Relaxed structures: ZrSeS on MoSeTe

In the stack, the two sheets are strained by up to about 3% to share a cell.

The stack (Mo9S7Se16Te9Zr7), relaxed in r2SCAN+rVV10:
48
Lattice="10.0792 0 0 -5.0396 8.7288 0 0 0 24.0664" pbc="T T F"
Se 0.001 1.94 6.973
Se 3.36 1.939 6.974
Se 6.719 1.941 6.974
Se -1.679 4.85 6.975
Se 1.68 4.85 6.975
Se 5.039 4.849 6.975
Se -3.359 7.757 6.974
Se -0.001 7.759 6.975
Se 3.358 7.759 6.973
Mo 6.717 0.002 8.604
Mo -1.679 2.911 8.603
Mo 1.682 2.91 8.604
Mo 5.039 2.91 8.605
Mo 0.001 5.82 8.607
Mo 3.359 5.819 8.605
Mo 6.719 5.817 8.606
Mo -1.681 8.728 8.606
Mo 5.039 8.727 8.6
Te 0.003 1.937 10.477
Te 3.36 1.937 10.488
Te 6.722 1.943 10.484
Te -1.677 4.849 10.49
Te 1.681 4.849 10.49
Te 5.038 4.85 10.489
Te -3.363 7.755 10.484
Te -0.001 7.76 10.491
Te 3.356 7.762 10.48
S 6.068 0.998 14.091
S -0.414 2.25 14.098
S 3.19 3.496 14.088
S 6.789 4.745 14.088
S 0.309 5.989 14.087
S 3.914 7.234 14.095
S -2.567 8.486 14.092
Zr 0.31 0.169 15.45
Zr 3.91 1.416 15.448
Zr 7.51 2.666 15.449
Zr 1.031 3.912 15.449
Zr 4.629 5.158 15.449
Zr -1.849 6.405 15.447
Zr 1.748 7.653 15.448
Se 8.228 0.585 17.034
Se 1.75 1.833 17.034
Se 5.35 3.08 17.035
Se -1.13 4.327 17.035
Se 2.469 5.573 17.035
Se 6.07 6.821 17.034
Se -0.409 8.067 17.035
